Relaxed point defects in Zr3NbC4 (R-3m)

Each is one defect in a periodic cell, named by the atoms that it adds and removes. Nearby atoms may have rearranged, and its site needn't be the most stable one. Unless it was free, the lattice is the bulk crystal's, which may come from another functional.

Hg in place of one Zr atom (C36HgNb9Zr26), relaxed in PBEsol:
72
Lattice="9.7761 0 0 -4.888 -8.4663 0 13.0347 7.5256 -10.6552" pbc="T T T"
Zr 14.659 -0.937 -10.652
Zr 11.406 4.697 -10.652
Zr 8.153 -0.937 -10.65
Zr 16.294 1.891 -10.646
Zr 14.672 4.7 -10.646
Zr 17.916 4.7 -10.645
C 6.518 -1.881 -9.312
C 9.781 -1.878 -9.289
C 13.031 -1.879 -9.291
C 8.152 0.943 -9.289
C 11.407 0.941 -9.309
C 14.658 0.942 -9.295
C 9.776 3.758 -9.291
C 13.033 3.756 -9.295
C 16.295 3.764 -9.286
Zr 8.148 -2.825 -7.952
Zr 6.516 0.002 -7.952
Zr 9.778 0.001 -7.954
Zr 13.035 -0.003 -7.964
Zr 11.403 2.823 -7.964
Zr 14.663 2.821 -7.954
Zr 4.887 -2.823 -7.949
Zr 11.406 -2.815 -7.941
Zr 8.153 2.819 -7.941
C 3.258 -3.763 -6.571
C 6.514 -3.766 -6.584
C 9.78 -3.766 -6.582
C 4.884 -0.942 -6.584
C 8.145 -0.942 -6.583
C 11.411 -0.942 -6.581
C 6.517 1.886 -6.582
C 9.778 1.887 -6.581
C 13.035 1.882 -6.593
Nb 6.532 -1.873 -5.336
Nb 9.761 -1.874 -5.331
Nb 13.036 -1.872 -5.329
Nb 8.146 0.924 -5.331
Nb 11.416 0.947 -5.338
Nb 14.652 0.948 -5.339
Nb 13.035 3.749 -5.339
Nb 9.784 3.759 -5.329
Nb 16.287 3.759 -5.33
C 8.146 -2.87 -4.183
C 6.476 0.023 -4.183
C 9.814 0.022 -4.179
C 4.897 -2.817 -4.081
C 11.394 -2.816 -4.08
C 13.034 -0.002 -4.087
C 8.146 2.809 -4.08
C 11.403 2.822 -4.087
C 14.664 2.822 -4.087
Zr 3.258 -3.763 -2.713
Zr 6.516 -3.745 -2.702
Zr 9.776 -3.744 -2.702
Zr 4.903 -0.95 -2.702
Zr 11.389 -0.951 -2.702
Zr 6.534 1.871 -2.702
Zr 9.759 1.872 -2.702
Zr 13.034 1.881 -2.715
Hg 8.152 -0.938 -2.41
C 1.623 -4.707 -1.375
C 4.896 -4.707 -1.374
C 8.146 -4.689 -1.371
C 3.259 -1.873 -1.374
C 4.9 0.932 -1.371
C 11.392 0.933 -1.368
C 3.258 -7.407 -1.286
C 0.102 -1.941 -1.286
C 6.416 -1.94 -1.292
Zr -0.001 -5.645 -0.007
Zr 6.518 -5.645 -0.003
Zr 3.258 0.001 -0.003

Hg in place of one Nb atom (C36HgNb8Zr27), relaxed in PBEsol:
72
Lattice="9.7761 0 0 -4.888 -8.4663 0 13.0347 7.5256 -10.6552" pbc="T T T"
Zr 8.146 -0.941 -10.649
Zr 16.302 1.876 -10.637
Zr 14.664 4.713 -10.637
C 6.516 -1.882 -9.267
C 9.774 -1.886 -9.297
C 13.038 -1.886 -9.301
C 8.142 0.941 -9.297
C 11.406 0.941 -9.313
C 14.669 0.94 -9.297
C 9.774 3.768 -9.301
C 13.037 3.767 -9.297
C 16.293 3.763 -9.295
Zr 11.407 -2.823 -7.951
Zr 9.791 0.009 -7.975
Zr 13.02 0.006 -7.979
Zr 8.147 2.824 -7.951
Zr 11.403 2.806 -7.979
Zr 14.666 2.823 -7.952
Zr 4.887 -2.823 -7.938
Zr 8.145 -2.822 -7.928
Zr 6.517 -0.002 -7.928
C 3.257 -3.764 -6.573
C 9.779 -3.765 -6.57
C 8.266 -0.872 -6.611
C 11.405 -0.938 -6.58
C 14.546 -0.871 -6.616
C 6.517 1.884 -6.57
C 9.778 1.88 -6.58
C 13.031 1.879 -6.577
C 11.406 4.566 -6.616
Nb 1.627 -4.705 -5.322
Hg 6.517 -1.881 -5.328
Nb 9.797 -1.881 -5.326
Nb 13.014 -1.882 -5.329
Nb 11.407 0.942 -5.333
Nb 8.158 0.959 -5.326
Nb 14.655 0.956 -5.328
Nb 9.765 3.745 -5.329
Nb 13.043 3.748 -5.328
C 11.406 -2.825 -4.075
C 9.778 0.001 -4.082
C 13.032 0.002 -4.085
C 8.144 2.824 -4.075
C 11.406 2.819 -4.085
C 14.668 2.824 -4.079
C 4.769 -2.891 -4.045
C 8.265 -2.891 -4.039
C 6.517 0.137 -4.039
Zr 1.632 -6.569 -2.676
Zr 0.015 -3.769 -2.676
Zr 3.244 -3.771 -2.68
Zr 6.518 -3.761 -2.727
Zr 4.89 -0.941 -2.727
Zr 8.148 -0.94 -2.717
Zr 11.403 -0.94 -2.704
Zr 9.776 1.879 -2.704
Zr 13.033 1.88 -2.703
C 4.892 -4.704 -1.359
C 8.142 -4.703 -1.358
C 3.26 -1.877 -1.359
C 6.519 -1.88 -1.388
C 9.773 -1.877 -1.354
C 4.886 0.936 -1.358
C 8.149 0.936 -1.354
C 11.405 0.941 -1.36
C 1.629 -4.704 -1.343
Zr 0 -5.644 0
Zr 6.509 -5.639 -0.018
Zr 4.889 -2.822 -0.006
Zr 8.145 -2.82 0
Zr 3.259 -0.01 -0.018
Zr 6.519 -0.002 0

Hg in place of one C atom (C35HgNb9Zr27), relaxed in PBEsol:
72
Lattice="9.7761 0 0 -4.888 -8.4663 0 13.0347 7.5256 -10.6552" pbc="T T T"
Zr 22.803 7.521 -10.652
Zr 17.924 4.704 -10.648
C 6.515 -1.883 -9.31
C 9.773 -1.88 -9.298
C 13.035 -1.884 -9.299
C 8.147 0.937 -9.298
C 11.434 0.957 -9.329
C 14.636 0.953 -9.33
C 13.032 3.732 -9.33
C 9.774 3.765 -9.299
C 16.297 3.765 -9.301
Zr 9.93 0.089 -8.105
Zr 16.136 0.089 -8.108
Zr 13.033 5.463 -8.108
Zr 4.887 -2.823 -7.965
Zr 11.404 -2.822 -7.961
Zr 8.147 2.821 -7.961
Zr 13.033 -0.007 -7.946
Zr 11.398 2.824 -7.946
Zr 14.669 2.825 -7.945
C 3.258 -3.763 -6.581
C 6.506 -3.766 -6.571
C 9.79 -3.768 -6.573
C 11.414 -0.951 -6.572
C 4.88 -0.949 -6.571
C 6.52 1.896 -6.573
C 9.772 1.894 -6.572
C 13.037 1.882 -6.571
Hg 8.147 -0.941 -6.517
Nb 8.149 -4.688 -5.324
Nb 13.038 -1.867 -5.327
Nb 4.902 0.935 -5.324
Nb 11.394 0.934 -5.311
Nb 9.79 3.759 -5.327
Nb 16.288 3.76 -5.34
Nb 6.267 -2.026 -5.187
Nb 10.031 -2.027 -5.187
Nb 8.148 1.234 -5.187
C 8.146 -2.829 -4.091
C 6.511 0.003 -4.091
C 9.787 0.006 -4.082
C 13.034 0.013 -4.082
C 11.416 2.815 -4.082
C 14.651 2.815 -4.083
C 3.261 -5.59 -4.021
C 1.677 -2.847 -4.021
C 4.841 -2.849 -4.018
Zr 3.262 -3.761 -2.679
Zr 6.521 -3.781 -2.677
Zr 9.77 -3.779 -2.676
Zr 1.639 -0.925 -2.665
Zr 4.874 -0.929 -2.677
Zr 8.151 -0.939 -2.748
Zr 6.5 1.884 -2.676
Zr 9.794 1.882 -2.665
Zr 13.032 1.88 -2.712
C 1.623 -4.707 -1.351
C 8.147 -4.705 -1.366
C 6.518 -1.881 -1.358
C 9.775 -1.882 -1.367
C 4.887 0.941 -1.366
C 8.146 0.94 -1.367
C 11.407 0.941 -1.366
C 4.895 -4.708 -1.343
C 3.259 -1.873 -1.343
Zr -0.004 -5.647 -0.039
Zr 3.259 -5.628 -0.028
Zr 6.516 -5.626 -0.025
Zr 1.644 -2.83 -0.028
Zr 8.128 -2.824 -0.037
Zr 3.274 -0.01 -0.025
Zr 6.506 -0.015 -0.037
